Relaxed structures from a DFT study of HfI4 adsorbed on hydroxylated monoclinic ZrO2(-111), with 4.5 bridging OH per nm²

They can include metastable forms and reference structures, such as a clean host or a free molecule. Learned potentials proposed many of the starting structures, and made any amorphous part.

A slab (H12HfI4O78Zr36), relaxed in r2SCAN+rVV10 with the first 45 atoms held:
131
Lattice="11.9703 0 0 -4.9808 11.1149 0 0 0 31" pbc="T T F"
H 0.136 2.003 5.001
H 6.455 5.707 5.001
H 0.808 9.414 5
H 7.439 2.711 5.131
H 1.79 6.416 5.131
H -3.862 10.115 5.135
O -0.314 2.757 5.399
O 6.005 6.461 5.4
O 0.357 10.167 5.4
O 7.946 3.331 5.665
O 2.297 7.037 5.664
O -3.355 10.739 5.665
O 10.665 0.424 6.316
O 5.014 4.129 6.315
O -0.636 7.834 6.316
O 4.149 0.677 6.63
O 8.146 0.699 6.563
Zr 9.684 2.355 6.648
O -1.501 4.382 6.631
O 2.496 4.404 6.561
Zr 4.033 6.059 6.648
O -3.155 8.109 6.562
O 4.819 8.087 6.63
Zr -1.617 9.764 6.647
Zr 3.741 2.632 7.046
Zr -1.91 6.337 7.046
Zr 4.411 10.042 7.046
Zr 6.226 0.108 7.101
Zr 0.575 3.813 7.1
Zr 6.894 7.518 7.101
O 1.75 2.014 7.175
O 8.07 5.719 7.178
O 2.42 9.424 7.178
Zr 0.501 0.4 7.405
Zr 6.821 4.106 7.405
Zr 1.17 7.811 7.405
O 5.89 2.14 7.743
O 0.24 5.845 7.743
O 6.559 9.55 7.743
O -0.659 2.231 8.026
O 5.661 5.936 8.027
O 0.011 9.641 8.027
O 8.57 3.07 8.241
O 2.919 6.775 8.241
O -2.731 10.48 8.24
O 3.807 3.015 8.991
O -1.852 6.727 8.976
O 4.462 10.405 8.987
O 6.686 0.181 9.329
O 1.037 3.901 9.314
O 7.339 7.608 9.312
O 0.243 0.318 9.542
O 6.556 4.022 9.544
O 0.922 7.721 9.548
Zr -0.099 5.736 9.838
Zr 6.232 9.447 9.841
Zr 5.553 2.033 9.871
O 4.248 0.465 10.008
O -1.406 4.172 10.005
O 4.916 7.872 10.068
Zr -0.281 2.342 10.164
Zr 8.616 3.561 10.249
Zr 6.045 6.041 10.174
Zr 0.393 9.739 10.181
Zr 2.978 7.247 10.279
Zr -2.677 10.975 10.255
O 9.736 1.726 10.399
O 4.096 5.436 10.439
O -1.556 9.143 10.414
Zr 8.423 0.162 10.579
Zr 2.795 3.847 10.578
Zr -2.879 7.578 10.567
O 1.785 1.883 10.883
O 8.095 5.592 10.86
O 2.475 9.242 10.922
O 7.304 2.003 11.1
O 1.655 5.692 11.102
O -3.997 9.412 11.098
O -1.142 6.595 11.408
O 5.213 10.312 11.426
O 4.546 2.894 11.48
O -0.228 2.812 12.173
O 6.083 6.488 12.226
O 0.457 10.261 12.181
O 8.963 3.665 12.375
O -2.307 11.072 12.384
O 3.361 7.271 12.597
O 8.076 0.055 12.665
O 2.51 3.796 12.675
O -3.208 7.469 12.668
Zr 1.496 1.791 13.029
Zr 7.861 5.466 13.016
O 0.903 7.584 13.107
Zr 2.182 9.199 13.055
O 6.539 3.892 13.248
O 0.278 0.178 13.253
Zr 7.731 2.091 13.302
Zr 1.965 5.747 13.266
Zr -3.487 9.52 13.31
Zr -1.1 6.979 13.354
Zr 5.25 10.729 13.352
Zr 4.579 3.241 13.484
O 0.094 5.16 13.613
O 5.778 1.489 13.714
O 9.814 1.537 13.711
Zr -1.376 3.549 13.773
Zr 5.157 7.442 13.813
O -1.46 8.941 13.759
O 6.51 8.951 13.777
Zr -0.676 10.975 13.774
O 3.297 1.765 14.108
O -2.333 5.469 14.111
O 4.003 9.226 14.108
O 3.734 5.151 14.478
O 0.349 2.592 14.676
O 6.834 6.329 14.659
O 1.054 10.037 14.714
O 8.682 3.128 14.98
O -2.612 10.556 15.018
H 1.956 0.18 15.481
H 0.787 2.873 15.505
H 8.226 3.803 15.496
H 1.004 9.433 15.47
H 6.843 6.042 15.577
O 4.603 7.128 15.884
I 1.203 6.904 16.303
Hf 3.673 5.369 16.522
H 4.666 7.831 16.542
I 5.749 3.472 16.628
I 1.977 3.314 17.523
I 4.289 6.418 19.038

A slab (H12HfI4O78Zr36), relaxed in r2SCAN+rVV10 with the first 45 atoms held:
131
Lattice="11.9703 0 0 -4.9808 11.1149 0 0 0 31" pbc="T T F"
H 0.136 2.003 5.001
H 6.455 5.707 5.001
H 0.808 9.414 5
H 7.439 2.711 5.131
H 1.79 6.416 5.131
H -3.862 10.115 5.135
O -0.314 2.757 5.399
O 6.005 6.461 5.4
O 0.357 10.167 5.4
O 7.946 3.331 5.665
O 2.297 7.037 5.664
O -3.355 10.739 5.665
O 10.665 0.424 6.316
O 5.014 4.129 6.315
O -0.636 7.834 6.316
O 4.149 0.677 6.63
O 8.146 0.699 6.563
Zr 9.684 2.355 6.648
O -1.501 4.382 6.631
O 2.496 4.404 6.561
Zr 4.033 6.059 6.648
O -3.155 8.109 6.562
O 4.819 8.087 6.63
Zr -1.617 9.764 6.647
Zr 3.741 2.632 7.046
Zr -1.91 6.337 7.046
Zr 4.411 10.042 7.046
Zr 6.226 0.108 7.101
Zr 0.575 3.813 7.1
Zr 6.894 7.518 7.101
O 1.75 2.014 7.175
O 8.07 5.719 7.178
O 2.42 9.424 7.178
Zr 0.501 0.4 7.405
Zr 6.821 4.106 7.405
Zr 1.17 7.811 7.405
O 5.89 2.14 7.743
O 0.24 5.845 7.743
O 6.559 9.55 7.743
O -0.659 2.231 8.026
O 5.661 5.936 8.027
O 0.011 9.641 8.027
O 8.57 3.07 8.241
O 2.919 6.775 8.241
O -2.731 10.48 8.24
O 3.809 3.022 8.986
O -1.841 6.735 8.973
O 4.456 10.406 9.001
O 6.692 0.189 9.326
O 1.039 3.911 9.312
O 7.337 7.612 9.315
O 0.238 0.317 9.544
O 6.554 4.004 9.545
O 0.919 7.725 9.542
Zr -0.094 5.739 9.839
Zr 5.567 2.023 9.858
Zr 6.214 9.456 9.867
O 4.244 0.472 10.002
O -1.404 4.166 9.988
O 4.92 7.869 10.065
Zr -0.282 2.343 10.163
Zr 8.625 3.539 10.249
Zr 6.054 6.028 10.152
Zr 0.39 9.747 10.168
Zr 2.977 7.273 10.276
Zr -2.682 10.98 10.252
O 9.745 1.714 10.407
O -1.559 9.145 10.414
O 4.094 5.45 10.451
Zr 8.437 0.141 10.623
Zr 2.783 3.861 10.566
Zr -2.88 7.576 10.56
O 8.122 5.572 10.815
O 1.778 1.89 10.871
O 2.442 9.27 10.913
O 7.307 1.97 11.132
O 1.673 5.717 11.103
O -3.998 9.414 11.097
O -1.148 6.57 11.41
O 4.54 2.9 11.452
O 5.195 10.293 11.488
O -0.207 2.864 12.17
O 6.121 6.412 12.192
O 0.439 10.281 12.177
O 8.99 3.656 12.369
O -2.349 11.097 12.377
O -3.233 7.442 12.65
O 3.377 7.448 12.583
O 8.093 0.004 12.748
O 2.457 3.782 12.663
Zr 1.493 1.798 13.027
Zr 7.916 5.437 12.974
O 0.901 7.579 13.047
Zr 2.106 9.224 13.069
O 0.24 0.176 13.245
O 6.565 3.878 13.242
Zr 7.723 2.089 13.346
Zr 2.048 5.769 13.268
Zr -1.072 6.992 13.343
Zr -3.551 9.501 13.281
Zr 4.569 3.312 13.399
Zr 5.247 10.71 13.475
O 9.828 1.55 13.706
O 0.168 5.179 13.714
O -1.51 8.945 13.679
O 6.433 8.859 13.685
O 5.782 1.529 13.82
Zr -1.348 3.567 13.763
Zr 5.134 7.2 13.772
Zr -0.723 11.009 13.765
O 4.048 5.306 13.994
O 3.295 1.804 14.09
O -2.296 5.477 14.098
O 3.846 9.246 14.496
O 0.338 2.585 14.733
O 6.893 6.163 14.685
O 0.91 9.972 14.665
O 8.658 3.159 14.989
O -2.624 10.547 14.982
H 0.07 1.896 15.36
H 8.215 3.882 15.448
H 7.336 6.684 15.361
H 1.91 0.101 15.511
H 1.255 10.273 15.53
O 4.99 7.411 15.92
I 1.707 6.963 16.234
H 5.228 6.708 16.532
Hf 3.838 8.986 16.547
I 6.058 10.83 16.577
I 2.164 11.053 17.51
I 4.462 8.061 19.098

A slab (H12HfI4O78Zr36), relaxed in r2SCAN+rVV10 with the first 45 atoms held:
131
Lattice="11.9703 0 0 -4.9808 11.1149 0 0 0 31" pbc="T T F"
H 0.136 2.003 5.001
H 6.455 5.707 5.001
H 0.808 9.414 5
H 7.439 2.711 5.131
H 1.79 6.416 5.131
H -3.862 10.115 5.135
O -0.314 2.757 5.399
O 6.005 6.461 5.4
O 0.357 10.167 5.4
O 7.946 3.331 5.665
O 2.297 7.037 5.664
O -3.355 10.739 5.665
O 10.665 0.424 6.316
O 5.014 4.129 6.315
O -0.636 7.834 6.316
O 4.149 0.677 6.63
O 8.146 0.699 6.563
Zr 9.684 2.355 6.648
O -1.501 4.382 6.631
O 2.496 4.404 6.561
Zr 4.033 6.059 6.648
O -3.155 8.109 6.562
O 4.819 8.087 6.63
Zr -1.617 9.764 6.647
Zr 3.741 2.632 7.046
Zr -1.91 6.337 7.046
Zr 4.411 10.042 7.046
Zr 6.226 0.108 7.101
Zr 0.575 3.813 7.1
Zr 6.894 7.518 7.101
O 1.75 2.014 7.175
O 8.07 5.719 7.178
O 2.42 9.424 7.178
Zr 0.501 0.4 7.405
Zr 6.821 4.106 7.405
Zr 1.17 7.811 7.405
O 5.89 2.14 7.743
O 0.24 5.845 7.743
O 6.559 9.55 7.743
O -0.659 2.231 8.026
O 5.661 5.936 8.027
O 0.011 9.641 8.027
O 8.57 3.07 8.241
O 2.919 6.775 8.241
O -2.731 10.48 8.24
O 3.81 3.024 8.985
O -1.841 6.734 8.974
O 4.456 10.407 9.001
O 6.693 0.189 9.327
O 1.037 3.911 9.313
O 7.337 7.613 9.315
O 0.237 0.317 9.544
O 6.554 4.004 9.546
O 0.919 7.727 9.542
Zr -0.095 5.741 9.839
Zr 5.568 2.022 9.857
Zr 6.213 9.457 9.869
O 4.244 0.471 10
O -1.403 4.165 9.992
O 4.919 7.869 10.061
Zr -0.283 2.341 10.164
Zr 8.625 3.54 10.249
Zr 6.054 6.03 10.153
Zr 0.39 9.748 10.172
Zr 2.977 7.276 10.275
Zr -2.681 10.977 10.25
O 9.745 1.714 10.405
O -1.557 9.144 10.415
O 4.094 5.451 10.454
Zr 8.438 0.139 10.625
Zr 2.784 3.863 10.562
Zr -2.879 7.575 10.561
O 8.122 5.573 10.815
O 1.779 1.889 10.867
O 2.44 9.273 10.915
O 7.307 1.97 11.132
O 1.672 5.718 11.099
O -3.996 9.413 11.095
O 4.537 2.897 11.449
O -1.147 6.569 11.414
O 5.19 10.287 11.489
O -0.216 2.845 12.179
O 6.124 6.422 12.191
O 0.436 10.286 12.183
O 8.99 3.661 12.368
O -2.337 11.096 12.374
O 3.376 7.448 12.578
O 2.455 3.785 12.659
O -3.228 7.444 12.653
O 8.093 0.007 12.753
Zr 1.498 1.79 13.014
Zr 7.917 5.44 12.973
O 0.899 7.583 13.037
Zr 2.107 9.226 13.073
O 0.235 0.18 13.215
O 6.563 3.882 13.235
Zr 7.721 2.093 13.341
Zr 2.051 5.777 13.259
Zr -1.07 6.995 13.349
Zr -3.555 9.503 13.282
Zr 4.569 3.316 13.393
Zr 5.248 10.719 13.482
O 9.829 1.562 13.689
O 0.172 5.188 13.735
O -1.514 8.947 13.701
O 6.436 8.865 13.694
O 5.775 1.535 13.818
Zr -1.349 3.56 13.771
Zr 5.132 7.208 13.773
Zr -0.726 11.009 13.772
O 4.048 5.306 13.988
O 3.286 1.816 14.103
O -2.292 5.468 14.096
O 3.843 9.234 14.494
O 0.377 2.586 14.73
O 6.893 6.165 14.682
O 0.912 9.975 14.665
O 8.651 3.155 14.988
O -2.66 10.562 14.974
H 0.87 3.072 15.4
H 8.207 3.877 15.447
H 7.331 6.686 15.361
H 1.841 0.125 15.465
H 1.233 10.225 15.557
O 4.985 7.4 15.916
I 1.709 6.927 16.219
H 5.216 6.692 16.526
I 5.962 10.902 16.549
Hf 3.865 8.994 16.556
I 2.071 10.914 17.6
I 4.511 8.016 19.086

A slab (H12HfI4O78Zr36), relaxed in r2SCAN+rVV10 with the first 45 atoms held:
131
Lattice="11.9703 0 0 -4.9808 11.1149 0 0 0 31" pbc="T T F"
H 0.136 2.003 5.001
H 6.455 5.707 5.001
H 0.808 9.414 5
H 7.439 2.711 5.131
H 1.79 6.416 5.131
H -3.862 10.115 5.135
O -0.314 2.757 5.399
O 6.005 6.461 5.4
O 0.357 10.167 5.4
O 7.946 3.331 5.665
O 2.297 7.037 5.664
O -3.355 10.739 5.665
O 10.665 0.424 6.316
O 5.014 4.129 6.315
O -0.636 7.834 6.316
O 4.149 0.677 6.63
O 8.146 0.699 6.563
Zr 9.684 2.355 6.648
O -1.501 4.382 6.631
O 2.496 4.404 6.561
Zr 4.033 6.059 6.648
O -3.155 8.109 6.562
O 4.819 8.087 6.63
Zr -1.617 9.764 6.647
Zr 3.741 2.632 7.046
Zr -1.91 6.337 7.046
Zr 4.411 10.042 7.046
Zr 6.226 0.108 7.101
Zr 0.575 3.813 7.1
Zr 6.894 7.518 7.101
O 1.75 2.014 7.175
O 8.07 5.719 7.178
O 2.42 9.424 7.178
Zr 0.501 0.4 7.405
Zr 6.821 4.106 7.405
Zr 1.17 7.811 7.405
O 5.89 2.14 7.743
O 0.24 5.845 7.743
O 6.559 9.55 7.743
O -0.659 2.231 8.026
O 5.661 5.936 8.027
O 0.011 9.641 8.027
O 8.57 3.07 8.241
O 2.919 6.775 8.241
O -2.731 10.48 8.24
O 3.796 3.016 8.974
O -1.865 6.696 8.988
O 4.469 10.423 8.997
O 6.69 0.189 9.314
O 1.015 3.9 9.305
O 7.355 7.586 9.333
O 0.236 0.314 9.541
O 6.571 4.018 9.545
O 0.915 7.732 9.544
Zr 5.563 2.026 9.837
Zr -0.094 5.738 9.838
Zr 6.223 9.444 9.865
O 4.247 0.467 10.014
O 4.922 7.875 10.025
O -1.406 4.163 10.081
Zr -0.274 2.333 10.162
Zr 6.041 6.032 10.181
Zr 0.389 9.752 10.166
Zr -2.684 10.967 10.249
Zr 8.62 3.524 10.289
Zr 2.972 7.269 10.256
O 9.748 1.722 10.426
O 4.092 5.439 10.399
O -1.569 9.135 10.396
Zr 8.436 0.154 10.597
Zr 2.771 3.874 10.556
Zr -2.88 7.571 10.588
O 1.777 1.883 10.853
O 8.115 5.519 10.941
O 2.463 9.299 10.896
O 7.293 1.985 11.103
O 1.651 5.702 11.086
O -4 9.41 11.106
O 4.534 2.921 11.398
O -1.105 6.625 11.416
O 5.232 10.318 11.48
O -0.241 2.772 12.214
O 6.091 6.513 12.203
O 0.448 10.215 12.177
O 3.333 7.343 12.377
O -2.326 11.074 12.375
O 8.99 3.514 12.599
O 2.439 3.754 12.65
O 8.185 0.111 12.718
O -3.233 7.458 12.674
Zr 1.552 1.76 13.013
Zr 2.167 9.184 13.029
Zr 7.824 5.465 13.066
O 0.245 0.176 13.269
Zr 4.548 3.261 13.339
O 6.566 3.86 13.325
Zr 2.161 5.803 13.303
Zr -1.07 7.001 13.346
O 0.947 7.576 13.272
Zr -3.549 9.493 13.317
Zr 7.645 2.026 13.382
Zr 5.285 10.653 13.461
O 5.718 1.458 13.615
O 0.179 5.216 13.703
O -1.476 8.932 13.707
Zr -1.15 3.687 13.793
O 4.18 5.226 13.752
Zr 4.972 7.251 13.793
O 6.48 8.914 13.823
Zr -0.702 10.96 13.773
O 3.996 9.147 14.034
O 3.311 1.769 14.119
O -2.329 5.485 14.06
O 9.652 1.468 14.481
O 0.525 2.618 14.644
O 6.697 6.286 14.749
O 1.024 10.012 14.674
O 3.047 6.85 15.011
O -2.607 10.52 14.988
H 1.9 0.06 15.519
H 0.528 2.246 15.54
O 7.59 2.308 15.53
H 7.158 6.672 15.5
H 2.647 7.585 15.494
H 1.47 10.191 15.524
H 6.863 2.642 16.066
Hf 9.237 1.541 16.535
I -1.421 4.095 16.794
I 11.761 0.308 17.125
I 3.222 10.096 17.174
I 7.887 2.421 18.852

A slab (H12HfI4O78Zr36), relaxed in r2SCAN+rVV10 with the first 45 atoms held:
131
Lattice="11.9703 0 0 -4.9808 11.1149 0 0 0 31" pbc="T T F"
H 0.136 2.003 5.001
H 6.455 5.707 5.001
H 0.808 9.414 5
H 7.439 2.711 5.131
H 1.79 6.416 5.131
H -3.862 10.115 5.135
O -0.314 2.757 5.399
O 6.005 6.461 5.4
O 0.357 10.167 5.4
O 7.946 3.331 5.665
O 2.297 7.037 5.664
O -3.355 10.739 5.665
O 10.665 0.424 6.316
O 5.014 4.129 6.315
O -0.636 7.834 6.316
O 4.149 0.677 6.63
O 8.146 0.699 6.563
Zr 9.684 2.355 6.648
O -1.501 4.382 6.631
O 2.496 4.404 6.561
Zr 4.033 6.059 6.648
O -3.155 8.109 6.562
O 4.819 8.087 6.63
Zr -1.617 9.764 6.647
Zr 3.741 2.632 7.046
Zr -1.91 6.337 7.046
Zr 4.411 10.042 7.046
Zr 6.226 0.108 7.101
Zr 0.575 3.813 7.1
Zr 6.894 7.518 7.101
O 1.75 2.014 7.175
O 8.07 5.719 7.178
O 2.42 9.424 7.178
Zr 0.501 0.4 7.405
Zr 6.821 4.106 7.405
Zr 1.17 7.811 7.405
O 5.89 2.14 7.743
O 0.24 5.845 7.743
O 6.559 9.55 7.743
O -0.659 2.231 8.026
O 5.661 5.936 8.027
O 0.011 9.641 8.027
O 8.57 3.07 8.241
O 2.919 6.775 8.241
O -2.731 10.48 8.24
O 3.797 3.02 8.996
O -1.86 6.712 8.979
O 4.457 10.394 8.991
O 6.684 0.178 9.332
O 1.04 3.894 9.316
O 7.339 7.601 9.31
O 0.251 0.321 9.548
O 6.561 4.021 9.541
O 0.918 7.722 9.541
Zr -0.089 5.731 9.841
Zr 6.228 9.439 9.842
Zr 5.548 2.041 9.876
O 4.249 0.47 10.03
O -1.397 4.171 10.034
O 4.918 7.869 10.095
Zr -0.273 2.343 10.168
Zr 8.622 3.544 10.245
Zr 6.052 6.034 10.162
Zr 0.39 9.738 10.167
Zr 2.965 7.232 10.278
Zr -2.679 10.973 10.256
O 9.737 1.718 10.386
O 4.097 5.437 10.421
O -1.568 9.147 10.385
Zr 8.422 0.159 10.588
Zr 2.799 3.863 10.607
Zr -2.875 7.577 10.571
O 1.798 1.895 10.908
O 8.115 5.571 10.862
O 2.457 9.23 10.93
O 7.307 2 11.1
O 1.645 5.692 11.102
O -4.003 9.399 11.099
O -1.101 6.662 11.405
O 5.222 10.322 11.43
O 4.561 2.931 11.477
O -0.239 2.761 12.185
O 6.112 6.449 12.204
O 0.43 10.189 12.186
O 8.969 3.647 12.379
O -2.334 11.037 12.375
O 3.292 7.245 12.559
O 8.066 0.041 12.669
O -3.227 7.435 12.678
O 2.548 3.835 12.752
Zr 1.479 1.767 13.035
Zr 7.865 5.426 12.996
Zr 2.145 9.187 13.056
O 0.276 0.162 13.329
Zr 7.737 2.067 13.328
O 6.574 3.862 13.309
Zr -3.497 9.495 13.312
Zr 1.985 5.727 13.392
Zr -1.105 6.947 13.357
O 0.926 7.554 13.44
Zr 5.252 10.694 13.362
Zr 4.598 3.249 13.495
O 0.059 5.128 13.499
O 5.782 1.45 13.667
O 9.832 1.507 13.708
Zr 5.082 7.395 13.721
O 6.51 8.891 13.74
Zr -1.383 3.527 13.786
O -1.476 8.916 13.753
Zr -0.695 10.966 13.768
O 3.283 1.735 14.031
O -2.354 5.464 14.121
O 3.966 9.194 14.063
O 4.304 5.297 14.333
O 0.376 2.621 14.734
O 6.713 6.202 14.778
O 1.026 10.032 14.751
O 8.688 3.093 14.989
O -2.596 10.537 15.021
H 0.865 3.183 15.356
H 7.339 6.658 15.367
H 0.855 9.373 15.434
H 1.952 0.155 15.474
H 8.304 3.765 15.58
O 4.835 7.465 15.881
Hf 5.171 5.505 16.346
I 1.755 5.588 16.301
H 4.232 8.054 16.34
I 4.9 2.732 16.674
I 7.783 5.376 17.56
I 4.357 6.194 18.93
